Relaxed crystal structures

BaLu2ZnO5 (I4/mcm), relaxed in r2SCAN:
{"group": "I4/mcm", "cell": {"a": 6.424, "c": 11.383}, "sites": [["Ba", "4a", 0, 0, 0.25], ["Lu", "8h", 0.1743, 0.6743, 0], ["Zn", "4b", 0, 0.5, 0.25], ["O", "4c", 0, 0, 0], ["O", "16l", 0.3553, 0.8553, 0.125]]}

BaHf2O5 (I4/mcm), relaxed in r2SCAN:
{"group": "I4/mcm", "cell": {"a": 6.023, "c": 11.955}, "sites": [["Ba", "4a", 0, 0, 0.25], ["Hf", "8h", 0.1691, 0.6691, 0], ["O", "4c", 0, 0, 0], ["O", "16l", 0.3533, 0.8533, 0.1083]]}

BaLu2ZnO5 (Immm), relaxed in r2SCAN:
{"group": "Immm", "cell": {"a": 3.683, "b": 5.704, "c": 11.465}, "sites": [["Ba", "2c", 0.5, 0.5, 0], ["Lu", "4j", 0.5, 0, 0.2049], ["Zn", "2a", 0, 0, 0], ["O", "8l", 0, 0.2428, 0.1536], ["O", "2b", 0.5, 0, 0]]}
